Relaxed structures: amorphous Hf74Al19Si7 oxide

A learned potential made each cell by melting and quenching, and DFT then relaxed it at 0 K.

A cell of the glass, with its volume free (Al6Hf25O65Si3), relaxed in r2SCAN+rVV10:
99
Lattice="10.5099 0 0 0 10.5099 0 0 0 10.5099" pbc="T T T"
Hf 5.997 7.005 0.03
O 7.901 6.596 0.17
Hf 9.131 0.017 0.347
O 0.734 2.689 0.44
O 2.546 8.282 0.516
O 1.173 0.063 0.551
Si 9.74 3.278 0.828
O 0.255 7.25 0.884
O 2.232 5.642 1.129
Hf 5.804 0.272 1.199
O 5.632 8.638 1.263
O 9.027 1.903 1.402
O 3.731 3.252 1.469
Al 1.103 8.867 1.49
O 4.924 6.275 1.592
Hf 2.137 1.827 1.822
O 9.897 9.29 1.751
O 3.667 0.337 1.898
O 9.932 4.423 1.951
O 7.598 10.201 2.101
Hf 0.534 5.962 2.369
O 6.107 1.718 2.612
Hf 3.614 5.106 2.563
Al 5.281 7.737 2.821
O 1.973 8.645 3.038
Hf 8.531 8.621 3.126
O 2.035 3.41 3.225
Hf 8.179 1.467 3.253
O 1.518 0.764 3.361
O 6.894 7.257 3.388
O 9.825 7.108 3.606
O 5.198 4.377 3.651
O 1.979 5.808 3.759
O 5.075 9.299 3.884
Hf 3.097 10.021 3.855
O 9.343 10.417 3.917
O 9.919 2.419 4.023
O 4.317 6.696 4.032
O 7.587 3.26 4.062
Hf 5.637 2.582 4.458
Si 1.749 3.648 4.806
O 6.952 0.949 4.959
O 4.076 1.319 4.953
Hf 6.079 5.826 4.976
Hf 0.193 0.739 5.081
O 8.245 8.691 5.161
O 8.143 5.582 5.321
Hf 8.999 3.626 5.421
O 0.446 4.497 5.475
Hf 6.321 9.662 5.534
O 1.586 2.238 5.594
O 3.036 4.245 5.609
Hf 2.714 6.388 5.576
Hf 9.31 7.137 5.733
O 2.06 10.311 5.695
O 6.025 3.932 6.046
O 0.798 7.339 6.01
O 6.194 7.718 6.12
O 3.248 8.212 6.137
O 9.485 1.882 6.352
O 4.633 5.998 6.571
Hf 3.015 1.392 6.753
O 10.275 10.047 6.839
O 5.056 10.092 7.088
Hf 1.464 8.901 7.238
O 9.267 4.312 7.474
O 7.618 10.171 7.486
O 2.293 5.829 7.622
Hf 4.745 7.852 7.6
Al 9.035 0.823 7.653
O 4.627 2.233 7.665
Hf 0.802 4.464 7.721
O 8.828 7.259 7.721
Hf 4.899 4.386 7.795
O 7.627 2.105 8.14
O 1.579 2.73 8.122
O 2.049 0.27 8.33
Al 7.911 8.652 8.317
Hf 6.043 0.882 8.558
Al 8.014 3.748 8.647
O 3.092 8.528 8.59
O 6.56 4.73 8.713
O 0.794 7.876 8.877
O 6.339 8.18 8.876
O 9.946 1.022 9.202
O 4.428 6.512 9.231
Al 1.139 1.591 9.443
O 3.735 4.076 9.448
O 0.55 5.393 9.451
Hf 2.325 6.649 9.735
Hf 9.638 6.894 9.724
O 8.986 8.893 9.685
O 4.859 10.282 9.845
Hf 2.972 9.965 10.047
O 8.902 3.835 10.117
O 7.254 0.338 10.197
O 2.886 1.678 10.245
O 5.489 2.136 10.301
Si 4.058 2.861 10.423

A cell of the glass, with its volume free (Al6Hf25O65Si3), relaxed in r2SCAN+rVV10:
99
Lattice="10.5641 0 0 0 10.5641 0 0 0 10.5641" pbc="T T T"
Hf 10.179 10.222 0.041
Hf 5.138 5.445 0.148
Hf 2.238 7.793 0.083
O 9.585 3.727 0.226
O 9.085 1.395 0.857
O 2.996 9.41 1.01
Hf 3.044 0.951 1.119
O 1.455 4.468 1.131
Hf 8.615 5.222 1.168
O 0.515 8.671 1.246
O 0.899 0.556 1.437
O 5.011 7.147 1.438
O 8.581 9.393 1.422
Hf 0.335 2.588 1.468
O 6.44 0.158 1.569
Hf 6.5 8.519 1.628
O 10.175 6.354 1.78
O 7.77 7.032 1.963
O 2.427 7.067 2.081
O 5.281 4.809 2.19
O 4.485 2.24 2.418
Hf 8.389 0.624 2.644
O 2.068 2.408 2.572
Hf 9.445 8.01 2.72
O 10.303 4.016 2.791
O 7.787 4.45 2.825
O 3.456 0.022 2.95
Hf 1.087 5.574 2.867
Hf 2.051 9.112 2.913
Hf 4.169 6.487 3.08
Si 3.352 3.071 3.314
O 3.053 4.744 3.376
Si 6.351 4.736 3.44
Hf 5.36 0.488 3.452
O 9.849 1.761 3.522
O 6.017 9.042 3.491
O 0.683 7.643 3.811
O 9.408 9.83 3.772
O 7.111 1.276 3.958
O 5.972 6.254 4.119
O 3.418 7.988 4.239
Al 10.183 3.424 4.445
O 5.966 3.726 4.621
O 1.596 10.377 4.579
O 8.758 7.347 4.695
O 3.407 2.638 4.847
O 0.427 5.163 4.822
Hf 10.361 0.411 5.146
O 4.728 0.367 5.355
O 0.654 2.37 5.512
O 8.926 3.447 5.677
Hf 0.026 6.947 5.693
Hf 6.899 7.464 5.655
Hf 2.816 1.099 5.926
Al 3.437 8.118 5.993
O 7.218 9.572 6.032
Hf 7.005 3.505 6.284
O 7.238 5.576 6.39
O 10.319 9.071 6.443
O 1.852 7.468 6.538
Al 5.937 0.105 6.574
O 9.087 0.862 6.722
O 5.018 7.768 6.686
O 3.093 9.711 6.657
O 6.169 1.79 7.031
O 1.113 0.691 7.18
Hf 10.073 2.65 7.298
O 9.944 6.259 7.494
Hf 8.613 9.511 7.535
O 7.695 7.687 7.624
O 3.296 1.808 7.84
Hf 1.521 9.274 7.764
O 5.948 4.149 7.958
O 8.544 3.638 8.245
O 5.671 9.988 8.183
O 1.168 3.419 8.264
Hf 7.384 5.698 8.45
Al 5.035 8.271 8.611
Hf 5.049 2.507 8.714
Al 1.594 1.595 8.808
O 3.189 8.352 8.922
Si 10.15 6.831 8.99
O 10.344 8.491 8.999
O 5.662 6.603 9.09
O 10.127 1.591 9.156
O 8.329 10.186 9.399
O 1.44 10.394 9.508
O 0.969 6.306 9.627
O 6.926 2.07 9.693
Al 8.659 2.543 9.808
O 8.854 6.398 9.842
O 4.094 3.864 9.893
Hf 2.082 4.443 9.864
Hf 6.381 0.145 10.066
O 4.524 1.067 10.236
O 5.834 8.795 10.304
O 1.935 2.329 10.443
O 3.245 6.082 10.387
O 7.036 4.836 10.455
